Relaxed structures from a DFT study of an N vacancy near the interface of Si3N4 on the polar faces of GaN

They can include metastable forms and reference structures, such as a clean host or a free molecule. Learned potentials proposed many of the starting structures, and made any amorphous part.

A periodic cell (Ga75H21N145Si50, net moment 1 μB), relaxed in r2SCAN:
291
Lattice="11.4786 0 0 -0.4415 11.4701 0 -0.2932 -0.2245 23.9293" pbc="T T T"
H 7.207 10.332 0.038
N 10.176 1.213 0.482
N -0.011 6.592 0.579
N 9.153 4.385 0.676
N 6.995 1.963 0.807
N 6.129 4.997 0.76
N 2.163 8.841 0.831
N 10.542 9.62 0.79
N 4.332 11.087 0.826
N 1.696 0.417 0.856
N 3.831 2.71 0.874
N 0.739 3.537 0.88
N 3.041 5.764 0.859
N 8.298 7.354 0.933
N 5.258 8.076 0.885
N 7.421 10.404 1.023
Ga 8.743 2.487 1.255
Ga 9.239 10.96 1.325
Ga 0.408 1.652 1.394
Ga 5.693 3.178 1.4
Ga 10.919 4.85 1.433
Ga 4.737 6.26 1.405
Ga 1.762 7.013 1.356
Ga 10.123 7.833 1.363
Ga 0.842 10.17 1.388
Ga 6.547 0.28 1.483
Ga 3.379 0.894 1.471
Ga 2.566 4.078 1.475
Ga 7.84 5.561 1.457
Ga 3.912 9.329 1.493
Ga 6.994 8.614 1.551
N 8.8 2.508 3.273
N 10.959 4.83 3.349
N 1.686 7.089 3.344
N 10.105 7.849 3.319
N 9.226 10.938 3.302
N 6.542 0.205 3.423
N 3.477 0.951 3.415
N 0.362 1.737 3.358
N 5.658 3.27 3.364
N 2.565 4.007 3.414
N 7.876 5.554 3.377
N 4.811 6.322 3.374
N 3.908 9.365 3.41
N 0.818 10.123 3.362
N 7.002 8.617 3.457
Ga 1.687 0.449 3.993
Ga 10.093 1.24 3.993
Ga 7.017 2.011 3.959
Ga 3.904 2.743 4.02
Ga 0.799 3.512 4.002
Ga 9.206 4.271 3.986
Ga 6.103 5.039 4.011
Ga 3.021 5.812 3.974
Ga -0.055 6.6 4.015
Ga 8.35 7.338 4.011
Ga 5.231 8.087 4.045
Ga 2.121 8.859 4.014
Ga 10.535 9.648 3.975
Ga 7.464 10.429 4.004
Ga 4.347 11.16 4.05
N 7.016 2.01 5.926
N 9.219 4.29 5.933
N 3.026 5.82 5.936
N 8.351 7.355 5.949
N 10.537 9.659 5.93
N 1.693 0.471 5.959
N 10.101 1.242 5.953
N 3.909 2.762 5.968
N 0.811 3.525 5.955
N 6.124 5.053 5.952
N -0.064 6.59 5.962
N 5.236 8.111 5.977
N 2.134 8.884 5.96
N 7.468 10.428 5.953
N 4.349 11.174 5.989
Ga 6.569 0.228 6.572
Ga 3.453 0.985 6.602
Ga 0.387 1.748 6.622
Ga 8.774 2.511 6.58
Ga 5.679 3.267 6.578
Ga 2.58 4.04 6.587
Ga 10.98 4.798 6.595
Ga 7.894 5.568 6.56
Ga 4.787 6.316 6.578
Ga 1.715 7.095 6.583
Ga 10.109 7.891 6.591
Ga 7.016 8.637 6.556
Ga 3.901 9.384 6.587
Ga 0.817 10.165 6.608
Ga 9.232 10.93 6.596
N 6.565 0.227 8.528
N 8.777 2.526 8.529
N 5.677 3.277 8.526
N 2.582 4.045 8.542
N 10.992 4.803 8.548
N 7.901 5.591 8.5
N 4.795 6.319 8.52
N 1.72 7.102 8.523
N 10.119 7.928 8.54
N 7.02 8.65 8.498
N 3.904 9.381 8.522
N 3.457 0.998 8.551
N 0.403 1.757 8.593
N 0.831 10.175 8.573
N 9.245 10.944 8.551
Ga 7.009 2.018 9.148
Ga 6.141 5.062 9.133
Ga -0.054 6.614 9.123
Ga 8.351 7.378 9.114
Ga 5.252 8.111 9.096
Ga 7.472 10.432 9.127
Ga 4.331 11.172 9.125
Ga 10.101 1.264 9.193
Ga 3.906 2.782 9.19
Ga 0.847 3.541 9.245
Ga 9.21 4.318 9.153
Ga 3.028 5.82 9.181
Ga 2.144 8.879 9.183
Ga 1.723 0.471 9.264
Ga 10.564 9.702 9.263
N -0.075 6.643 11.039
N 8.363 7.413 11.044
N 5.285 8.097 11.028
N 10.083 1.296 11.138
N 7.003 2.017 11.102
N 3.913 2.802 11.136
N 9.191 4.355 11.093
N 6.159 5.067 11.075
N 3.03 5.83 11.125
N 2.163 8.852 11.127
N 7.481 10.445 11.083
N 4.306 11.135 11.055
N 1.746 0.466 11.24
N 0.849 3.563 11.246
N 10.581 9.765 11.289
Ga 6.511 0.205 11.594
Ga 7.027 8.652 11.611
Ga 8.764 2.575 11.747
Ga 5.685 3.302 11.692
Ga 10.963 4.881 11.674
Ga 7.881 5.669 11.731
Ga 4.814 6.328 11.684
Ga 1.669 7.063 11.739
Ga 10.117 7.928 11.736
Ga 3.954 9.331 11.667
Ga 3.526 1.005 11.835
Ga 9.18 11.039 11.831
Ga 0.383 1.744 11.854
Ga 2.633 4.083 11.933
Ga 0.959 10.137 11.963
H 3.953 1.154 13.398
H 0.232 1.523 13.385
N 6.358 0.059 13.46
N 8.781 2.903 13.641
N 10.744 5.177 13.602
N 5.04 6.248 13.576
N 1.379 7.105 13.649
N 10.029 7.849 13.634
N 7.057 8.659 13.603
N 4.072 8.794 13.6
N 5.727 3.317 13.724
N 8.059 5.874 13.671
N 3.031 4.278 13.805
N 9.04 -0.104 13.901
H 6.697 3.603 13.904
N 1.583 9.829 13.862
H -0.064 4.508 14.029
H 4.157 9.72 14.043
Si 9.078 4.578 14.126
Si 8.447 7.518 14.21
Si 7.057 10.459 14.187
Si 5.77 1.487 14.336
Si 4.625 4.745 14.311
Si -0.216 6.822 14.274
Si 5.434 7.747 14.293
Si 2.39 8.322 14.293
H 0.566 2.622 14.502
H 9.367 10.925 14.451
Si 8.736 1.583 14.796
N 0.608 3.403 15.16
Si 0.971 10.593 15.205
Si 2.244 3.939 15.306
N 1.584 0.796 15.524
N 7.102 1.461 15.531
N 10.783 10.563 15.716
N 9.216 4.309 15.78
N 10.121 1.763 15.887
N 3.385 2.707 15.947
N 5.679 7.75 15.916
N 8.484 7.947 15.888
N 2.98 7.977 15.884
N 6.8 10.271 15.858
N 4.611 5.006 16.049
N -0.379 6.788 16.026
Si 10.641 3.411 16.148
Si -0.057 0.729 16.304
N 2.007 5.374 16.328
Si 3.065 1.088 16.406
H 9.138 5.106 16.402
N 4.013 11.207 16.417
Si 6.967 8.631 16.47
Si 6.369 0.125 16.557
Si 3.468 6.371 16.552
N 1.534 9.94 16.772
Si 9.827 7.617 16.911
Si 3.216 9.53 16.86
Si 4.375 3.546 17.043
H 6.435 2.49 17.203
Si 0.542 5.745 17.167
Si -0.097 10.106 17.31
N 11.088 4.179 17.594
N 5.546 2.39 17.7
H 6.733 6.126 17.806
N -0.001 0.248 18.019
N 2.593 1.315 18.021
N 10.471 8.882 17.97
N 9.341 6.443 18.071
N 7.158 8.915 18.145
N 7.076 0.307 18.186
N 3.777 6.667 18.248
N 3.344 3.991 18.338
H 2.158 0.521 18.466
H 8.743 1.982 18.719
N 0.574 6.673 18.656
Si 7.847 6.016 18.764
Si 3.631 8.301 18.81
Si 7.516 10.457 18.889
Si 2.592 2.651 19.041
Si 9.996 3.841 18.987
Si 5.944 1.304 19.115
N 9.676 2.146 19.089
N 8.251 4.405 19.25
Si 3.797 5.301 19.343
Si 10.482 0.659 19.422
Si 10.508 6.451 19.359
N 9.118 10.659 19.505
Si 6.535 8.286 19.64
Si 10.2 9.249 19.66
N 2.193 8.571 19.758
N 5.008 0.008 19.909
N 4.87 8.459 19.946
N 1.155 2.869 20.001
N 5.317 4.713 20.093
N 10.788 4.896 20.081
Si 1.522 7.038 20.124
N 7.391 6.923 20.22
N 3.688 2.271 20.286
N 2.351 5.525 20.337
N 9.868 7.725 20.311
N 6.792 9.893 20.343
N 6.409 2.392 20.395
Si 7.036 4.006 20.376
N 2.15 0.207 20.589
Si 0.931 4.474 20.649
N 0.02 9.777 20.717
Si 1.771 9.944 20.765
Si 4.951 9.987 20.806
Si 3.768 0.673 20.866
Si 4.899 3.215 20.859
Si 1.136 1.493 21.132
N 11.009 0.854 21.199
H -0.354 10.615 21.182
Si 8.65 7.361 21.46
H 0.164 8.145 21.602
N 0.631 7.239 21.674
N 3.265 9.97 21.75
Si 7.364 10.122 21.955
N 7.312 4.291 22.122
N 8.412 0.293 22.191
N 0.637 4.741 22.355
N 9.464 5.993 22.377
N 8.23 8.728 22.354
N 5.638 10.245 22.433
H 7.603 0.814 22.545
N 4.127 0.954 22.527
Si 9.829 1.226 22.53
N 10.077 2.977 22.546
N 4.535 3.608 22.481
H 5.455 6.114 22.518
N 1.665 2.258 22.594
Si -0.262 6.157 22.706
Si 8.915 4.353 22.818
Si 5.77 4.733 22.94
Si 4.133 10.86 23.021
Si 3.418 2.396 23.084
Si 0.335 3.279 23.096
H 1.929 8.613 23.739
H 10.173 9.375 23.698
H 4.999 7.9 23.795
H 7.969 7.285 23.851

A periodic cell (Ga75H21N145Si50, charge -1), relaxed in r2SCAN:
291
Lattice="11.4786 0 0 -0.4415 11.4701 0 -0.2932 -0.2245 23.9293" pbc="T T T"
H 7.201 10.316 0.032
N 10.182 1.177 0.48
N -0.007 6.557 0.575
N 9.164 4.354 0.675
N 6.995 1.932 0.809
N 6.134 4.964 0.761
N 2.166 8.807 0.829
N 10.543 9.587 0.784
N 4.341 11.038 0.832
N 1.7 0.381 0.864
N 3.821 2.662 0.894
N 0.74 3.497 0.883
N 3.044 5.729 0.854
N 8.299 7.323 0.923
N 5.26 8.04 0.88
N 7.423 10.373 1.017
Ga 8.746 2.455 1.247
Ga 1.765 6.979 1.349
Ga 9.238 10.93 1.319
Ga 0.409 1.615 1.398
Ga 5.689 3.147 1.395
Ga 10.925 4.818 1.429
Ga 4.742 6.224 1.4
Ga 10.122 7.8 1.353
Ga 0.842 10.134 1.386
Ga 6.549 0.249 1.481
Ga 3.385 0.847 1.479
Ga 2.566 4.044 1.473
Ga 7.844 5.53 1.451
Ga 6.995 8.585 1.542
Ga 3.915 9.289 1.499
N 8.797 2.49 3.268
N 10.958 4.81 3.345
N 1.687 7.068 3.336
N 10.1 7.83 3.309
N 9.22 10.918 3.295
N 6.54 0.186 3.42
N 3.477 0.926 3.42
N 0.359 1.716 3.359
N 5.655 3.25 3.36
N 2.565 3.988 3.411
N 7.873 5.535 3.372
N 4.809 6.302 3.37
N 6.998 8.597 3.449
N 3.908 9.342 3.413
N 0.814 10.099 3.359
Ga 1.685 0.428 3.99
Ga 10.086 1.221 3.987
Ga 7.013 1.993 3.958
Ga 3.903 2.724 4.018
Ga 0.8 3.495 3.996
Ga 9.203 4.254 3.982
Ga 6.099 5.019 4.009
Ga 3.021 5.793 3.973
Ga -0.057 6.585 4.004
Ga 8.345 7.321 4.005
Ga 5.23 8.064 4.048
Ga 2.119 8.839 4.012
Ga 10.528 9.63 3.967
Ga 7.458 10.409 4.001
Ga 4.349 11.138 4.054
N 10.087 1.235 5.942
N 7.006 2.003 5.924
N 0.81 3.526 5.943
N 9.212 4.287 5.928
N 6.113 5.044 5.949
N 3.023 5.813 5.932
N -0.068 6.59 5.946
N 8.339 7.352 5.942
N 10.524 9.655 5.918
N 7.453 10.421 5.946
N 1.689 0.467 5.952
N 3.905 2.759 5.964
N 5.23 8.1 5.978
N 2.131 8.879 5.955
N 4.348 11.168 5.988
Ga 6.564 0.223 6.587
Ga 3.454 0.982 6.598
Ga 0.376 1.75 6.598
Ga 8.761 2.507 6.577
Ga 5.673 3.26 6.588
Ga 2.578 4.036 6.593
Ga 10.979 4.8 6.581
Ga 7.879 5.566 6.557
Ga 4.782 6.309 6.591
Ga 1.712 7.088 6.576
Ga 10.099 7.886 6.579
Ga 7.005 8.636 6.566
Ga 3.899 9.381 6.591
Ga 0.805 10.159 6.593
Ga 9.213 10.924 6.591
N 6.555 0.237 8.542
N 3.458 1.013 8.54
N 8.761 2.537 8.521
N 5.669 3.279 8.535
N 2.582 4.055 8.547
N 10.995 4.825 8.527
N 7.876 5.601 8.489
N 4.786 6.321 8.532
N 1.718 7.108 8.509
N 10.104 7.932 8.518
N 7.001 8.663 8.503
N 3.902 9.395 8.521
N 0.81 10.182 8.547
N 9.21 10.949 8.54
N 0.384 1.78 8.553
Ga 9.208 4.341 9.114
Ga -0.058 6.639 9.116
Ga 8.335 7.39 9.112
Ga 5.239 8.115 9.119
Ga 4.323 11.187 9.147
Ga 1.707 0.496 9.204
Ga 10.093 1.268 9.165
Ga 6.999 2.026 9.177
Ga 3.901 2.792 9.215
Ga 0.84 3.556 9.234
Ga 6.126 5.059 9.159
Ga 3.017 5.833 9.201
Ga 2.135 8.89 9.158
Ga 10.533 9.711 9.238
Ga 7.445 10.437 9.174
N 9.208 4.405 11.029
N -0.07 6.696 11.027
N 8.346 7.431 11.021
N 5.25 8.103 11.044
N 1.711 0.519 11.135
N 10.08 1.305 11.093
N 7.01 2.039 11.138
N 6.138 5.054 11.108
N 3.011 5.862 11.148
N 2.141 8.889 11.087
N 7.433 10.455 11.135
N 4.287 11.166 11.076
N 3.906 2.822 11.165
N 0.845 3.595 11.23
N 10.528 9.79 11.24
Ga 10.972 4.929 11.641
Ga 6.484 0.23 11.687
Ga 8.801 2.625 11.675
Ga 7.878 5.678 11.706
Ga 4.802 6.327 11.728
Ga 10.088 7.957 11.729
Ga 6.999 8.645 11.689
Ga 3.924 9.354 11.659
Ga 3.464 1.016 11.835
Ga 0.368 1.771 11.813
Ga 5.674 3.286 11.77
Ga 1.664 7.123 11.763
Ga 0.895 10.209 11.819
Ga 9.139 11.07 11.836
Ga 2.624 4.114 11.96
H 0.29 1.54 13.35
H 3.586 1.141 13.389
N 6.19 0.164 13.523
N 9.088 3.019 13.505
N 10.833 5.291 13.562
N 8.095 5.809 13.617
N 5.02 6.22 13.629
N 9.974 7.883 13.631
N 6.973 8.335 13.567
N 4.016 8.83 13.635
N 1.482 10.07 13.647
N 1.368 7.296 13.678
N 2.998 4.355 13.836
N 9.135 0.097 13.858
N 5.634 3.262 13.868
H 0.022 4.622 13.999
H 4.24 9.769 14.004
H 6.602 3.554 14.059
Si 9.208 4.64 14.057
Si 8.373 7.462 14.143
Si 5.45 7.759 14.204
Si 2.271 8.634 14.239
Si -0.219 6.917 14.267
Si 4.597 4.755 14.394
H 9.404 11.044 14.425
H 0.576 2.741 14.48
Si 5.765 1.5 14.586
Si 7.077 11.316 14.558
Si 8.976 1.805 14.687
Si 0.895 10.799 15.018
N 0.601 3.536 15.12
N 7.396 1.515 15.242
Si 2.214 4.053 15.335
N 1.573 0.939 15.514
N 10.732 10.716 15.622
N 9.252 4.348 15.715
N 4.762 0.669 15.804
N 10.205 1.871 15.923
N 8.419 7.849 15.857
N 5.557 8.031 15.887
N 6.815 10.355 15.882
N 3.325 2.894 15.993
N -0.387 6.787 16.018
N 2.418 8.888 15.954
Si 10.682 3.506 16.145
N 4.742 4.987 16.138
Si -0.026 0.807 16.342
Si 3.109 1.27 16.268
H 9.049 5.1 16.36
N 2.03 5.405 16.428
Si 7.034 8.732 16.397
N 1.484 9.9 16.403
Si 3.586 6.246 16.724
Si 4.015 8.591 16.668
Si 5.332 10.94 16.777
Si 9.779 7.551 16.885
H 6.388 2.287 17.123
Si 4.437 3.557 17.116
Si -0.118 10.047 17.127
Si 0.554 5.777 17.188
N -0.38 4.208 17.61
N 5.646 2.502 17.791
H 6.732 6.054 17.818
N 10.444 8.859 17.865
N 0.073 0.188 17.987
N 2.776 1.203 17.955
N 9.336 6.394 18.074
N 7.162 8.895 18.107
N 6.984 0.231 18.153
H 2.347 0.356 18.296
N 3.376 3.889 18.419
N 3.898 6.438 18.465
H 8.822 1.919 18.591
N 0.573 6.665 18.685
Si 7.847 5.952 18.776
Si 3.729 8.091 18.867
Si 7.498 10.459 18.852
N 9.717 2.096 19.049
Si 2.646 2.512 19.041
Si 10.001 3.801 18.983
Si 5.975 1.27 19.104
N 8.258 4.346 19.273
Si 10.523 0.606 19.386
Si 10.509 6.406 19.366
N 9.13 10.63 19.438
Si 3.819 5.122 19.506
Si 6.577 8.256 19.627
Si 10.21 9.216 19.57
N 2.264 8.481 19.743
N 5.021 -0.041 19.925
N 1.175 2.778 19.976
N 4.93 8.393 20.015
N 10.794 4.844 20.086
Si 1.545 6.97 20.14
N 5.348 4.59 20.222
N 7.411 6.881 20.213
N 3.699 2.188 20.34
N 9.874 7.707 20.28
N 6.834 9.858 20.331
Si 7.045 3.917 20.4
N 2.326 5.431 20.395
N 6.457 2.281 20.451
N 2.162 0.142 20.574
Si 0.927 4.386 20.649
N 0.052 9.719 20.609
Si 1.803 9.873 20.707
Si 4.986 9.944 20.797
Si 3.777 0.578 20.894
Si 4.95 3.065 20.938
Si 1.15 1.424 21.124
H -0.321 10.544 21.098
N 11.021 0.794 21.187
Si 8.668 7.33 21.442
H 0.156 8.097 21.579
N 0.635 7.199 21.674
N 3.281 9.929 21.736
Si 7.385 10.075 21.946
N 7.328 4.234 22.142
N 8.43 0.241 22.187
N 0.625 4.683 22.36
N 9.474 5.956 22.365
N 8.25 8.684 22.356
N 5.66 10.199 22.434
H 7.609 0.78 22.482
Si 9.841 1.175 22.514
N 10.079 2.925 22.542
N 4.558 3.515 22.538
H 5.446 6.06 22.52
N 4.121 0.887 22.557
N 1.661 2.201 22.594
Si -0.256 6.111 22.7
Si 8.927 4.313 22.817
Si 5.775 4.681 22.936
Si 4.149 10.796 23.024
Si 3.409 2.329 23.104
Si 0.332 3.223 23.099
H 1.933 8.585 23.737
H 10.17 9.342 23.692
H 7.971 7.259 23.841
H 4.997 7.867 23.79

A periodic cell (Ga75H21N145Si50, net moment 1 μB), relaxed in r2SCAN:
291
Lattice="11.4786 0 0 -0.4415 11.4701 0 -0.2932 -0.2245 23.9293" pbc="T T T"
H 7.202 10.317 0.033
N 10.18 1.182 0.473
N -0.004 6.564 0.57
N 9.163 4.359 0.675
N 6.993 1.937 0.804
N 6.131 4.968 0.765
N 2.165 8.815 0.831
N 10.543 9.593 0.785
N 4.336 11.048 0.83
N 1.698 0.388 0.857
N 3.823 2.671 0.889
N 0.742 3.505 0.876
N 3.044 5.736 0.853
N 8.299 7.327 0.926
N 5.259 8.046 0.884
N 7.421 10.378 1.018
Ga 8.742 2.461 1.252
Ga 9.238 10.934 1.322
Ga 0.408 1.622 1.395
Ga 5.691 3.15 1.404
Ga 10.926 4.824 1.431
Ga 4.74 6.232 1.408
Ga 1.767 6.986 1.354
Ga 10.123 7.806 1.357
Ga 0.841 10.142 1.389
Ga 6.549 0.255 1.484
Ga 3.38 0.856 1.482
Ga 2.567 4.052 1.476
Ga 7.843 5.535 1.457
Ga 6.995 8.589 1.548
Ga 3.914 9.296 1.502
N 8.796 2.493 3.27
N 10.958 4.814 3.345
N 1.686 7.071 3.34
N 10.1 7.832 3.311
N 9.22 10.921 3.296
N 6.539 0.189 3.421
N 3.476 0.931 3.421
N 0.358 1.72 3.356
N 5.655 3.252 3.365
N 2.564 3.991 3.412
N 7.873 5.537 3.376
N 4.808 6.304 3.375
N 3.908 9.346 3.415
N 0.814 10.104 3.361
N 6.998 8.599 3.453
Ga 1.683 0.431 3.991
Ga 10.086 1.223 3.988
Ga 7.013 1.994 3.963
Ga 3.902 2.728 4.022
Ga 0.799 3.498 3.998
Ga 9.204 4.256 3.986
Ga 6.099 5.022 4.014
Ga 3.02 5.795 3.978
Ga -0.057 6.587 4.008
Ga 8.346 7.323 4.01
Ga 2.119 8.842 4.015
Ga 10.528 9.632 3.97
Ga 7.458 10.412 4.004
Ga 5.23 8.068 4.052
Ga 4.348 11.142 4.056
N 10.088 1.233 5.945
N 7.007 2.002 5.929
N 0.809 3.526 5.946
N 9.212 4.287 5.933
N 3.023 5.812 5.937
N 8.34 7.35 5.947
N 10.523 9.653 5.923
N 1.689 0.466 5.953
N 3.905 2.759 5.968
N 6.114 5.044 5.955
N -0.069 6.59 5.95
N 5.23 8.1 5.983
N 2.131 8.878 5.959
N 7.454 10.419 5.95
N 4.349 11.167 5.992
Ga 6.565 0.221 6.587
Ga 3.453 0.981 6.596
Ga 0.376 1.749 6.598
Ga 8.763 2.507 6.578
Ga 5.673 3.26 6.589
Ga 2.577 4.036 6.594
Ga 10.979 4.8 6.585
Ga 7.88 5.566 6.563
Ga 4.782 6.308 6.592
Ga 1.71 7.087 6.577
Ga 10.098 7.883 6.585
Ga 7.006 8.633 6.567
Ga 3.899 9.38 6.592
Ga 0.805 10.158 6.593
Ga 9.214 10.922 6.594
N 6.558 0.231 8.547
N 3.459 1.009 8.54
N 8.764 2.533 8.524
N 5.671 3.275 8.54
N 10.995 4.823 8.535
N 7.876 5.598 8.5
N 4.785 6.316 8.537
N 1.715 7.103 8.514
N 10.101 7.926 8.529
N 7.003 8.656 8.508
N 3.903 9.389 8.526
N 9.211 10.943 8.546
N 0.386 1.776 8.556
N 2.582 4.053 8.552
N 0.81 10.178 8.551
Ga 9.208 4.336 9.117
Ga -0.059 6.635 9.125
Ga 8.333 7.386 9.124
Ga 5.242 8.109 9.116
Ga 4.324 11.184 9.139
Ga 1.709 0.492 9.203
Ga 10.095 1.263 9.163
Ga 7.003 2.02 9.171
Ga 3.901 2.786 9.208
Ga 0.839 3.551 9.232
Ga 6.125 5.056 9.159
Ga 3.016 5.832 9.202
Ga 2.133 8.884 9.153
Ga 10.536 9.704 9.238
Ga 7.447 10.427 9.175
N 9.208 4.394 11.038
N -0.072 6.691 11.044
N 8.338 7.424 11.043
N 5.254 8.093 11.047
N 1.718 0.513 11.141
N 10.085 1.295 11.095
N 7.015 2.029 11.138
N 6.135 5.05 11.116
N 2.14 8.878 11.087
N 7.436 10.439 11.145
N 4.289 11.161 11.072
N 3.907 2.813 11.162
N 0.844 3.587 11.235
N 3.009 5.859 11.156
N 10.535 9.778 11.248
Ga 10.972 4.921 11.644
Ga 3.923 9.347 11.627
Ga 6.487 0.22 11.671
Ga 8.806 2.612 11.675
Ga 5.677 3.276 11.749
Ga 7.877 5.663 11.709
Ga 4.801 6.323 11.731
Ga 10.082 7.951 11.742
Ga 6.99 8.635 11.711
Ga 3.47 1.009 11.833
Ga 0.372 1.761 11.814
Ga 1.662 7.118 11.774
Ga 0.903 10.201 11.816
Ga 9.148 11.056 11.822
Ga 2.624 4.105 11.94
H 3.625 1.14 13.392
H 0.299 1.522 13.353
N 6.2 0.148 13.515
N 9.097 2.994 13.513
N 10.83 5.285 13.572
N 8.083 5.78 13.628
N 5.002 6.221 13.649
N 6.94 8.321 13.612
N 4.023 8.834 13.612
N 1.516 10.06 13.643
N 1.37 7.3 13.71
N 9.949 7.872 13.651
N 3.003 4.333 13.822
N 9.153 0.069 13.857
N 5.65 3.25 13.868
H 6.616 3.555 14.048
H 0.023 4.617 13.998
H 4.252 9.782 13.955
Si 9.209 4.617 14.064
Si 8.348 7.431 14.155
Si 5.396 7.768 14.223
Si 2.31 8.631 14.23
Si -0.23 6.916 14.276
Si 4.599 4.732 14.376
H 9.417 11.005 14.414
H 0.562 2.711 14.456
Si 7.094 11.286 14.531
Si 5.792 1.498 14.564
Si 9.001 1.774 14.69
Si 0.91 10.738 15.025
N 0.603 3.494 15.112
N 7.413 1.477 15.246
Si 2.208 4.024 15.305
N 1.609 0.872 15.535
N 10.757 10.675 15.636
N 9.255 4.31 15.722
N 4.803 0.691 15.818
N 10.227 1.831 15.931
N 8.36 7.797 15.877
N 5.404 8.075 15.94
N 6.833 10.333 15.876
N 3.334 2.888 15.979
N -0.407 6.779 16.024
N 2.571 8.904 15.951
Si 10.691 3.473 16.148
N 4.76 4.966 16.125
Si 3.124 1.269 16.268
Si -0.002 0.765 16.354
H 9.053 5.059 16.372
N 2.014 5.39 16.398
Si 6.984 8.695 16.405
N 1.455 9.749 16.375
Si 3.575 6.155 16.686
Si 4.141 9.061 16.785
Si 5.464 11.077 16.766
Si 9.749 7.53 16.891
H 6.412 2.318 17.149
Si 4.445 3.542 17.109
Si -0.11 9.991 17.137
Si 0.536 5.769 17.184
N -0.369 4.199 17.604
N 5.645 2.502 17.798
H 6.727 6.039 17.827
N 10.406 8.842 17.869
N 0.096 0.15 18
N 2.778 1.219 17.951
N 9.328 6.376 18.081
N 7.106 8.89 18.109
N 6.956 0.232 18.152
H 2.274 0.409 18.285
N 3.378 3.923 18.393
N 3.869 6.51 18.371
H 8.844 1.923 18.556
N 0.565 6.673 18.672
Si 7.842 5.939 18.785
Si 3.718 8.15 18.856
Si 7.481 10.445 18.858
N 9.733 2.09 19.027
Si 2.65 2.541 19.03
Si 10.012 3.799 18.985
Si 5.943 1.286 19.131
N 8.265 4.337 19.278
Si 10.525 0.597 19.386
Si 10.506 6.409 19.368
N 9.11 10.632 19.426
Si 3.825 5.179 19.459
Si 6.558 8.243 19.647
Si 10.191 9.215 19.573
N 2.245 8.516 19.708
N 5.012 -0.049 19.918
N 1.191 2.8 19.97
N 4.907 8.368 20.033
N 10.805 4.849 20.08
Si 1.535 6.997 20.124
N 5.346 4.622 20.18
N 7.407 6.877 20.216
N 3.727 2.193 20.297
N 9.865 7.707 20.281
N 6.814 9.853 20.331
Si 7.053 3.926 20.409
N 2.341 5.471 20.362
N 6.448 2.301 20.458
N 2.157 0.162 20.563
Si 0.944 4.409 20.643
N 0.037 9.733 20.599
Si 1.788 9.897 20.702
Si 4.962 9.935 20.812
Si 3.773 0.592 20.886
Si 4.937 3.108 20.922
Si 1.145 1.441 21.118
H -0.337 10.554 21.095
N 11.016 0.804 21.176
Si 8.666 7.331 21.451
H 0.15 8.109 21.573
N 0.634 7.213 21.66
N 3.267 9.94 21.73
Si 7.373 10.083 21.949
N 7.323 4.247 22.143
N 8.423 0.25 22.178
N 0.641 4.697 22.35
N 8.24 8.692 22.347
N 9.478 5.96 22.361
N 5.646 10.204 22.432
H 7.607 0.785 22.493
N 4.119 0.902 22.544
Si 9.836 1.185 22.518
N 10.082 2.937 22.534
N 4.542 3.543 22.519
H 5.447 6.069 22.519
N 1.663 2.214 22.583
Si -0.249 6.121 22.7
Si 8.926 4.319 22.822
Si 5.771 4.693 22.946
Si 4.138 10.811 23.027
Si 3.409 2.343 23.103
Si 0.337 3.238 23.093
H 1.933 8.592 23.74
H 10.174 9.35 23.694
H 7.967 7.258 23.844
H 4.996 7.87 23.794
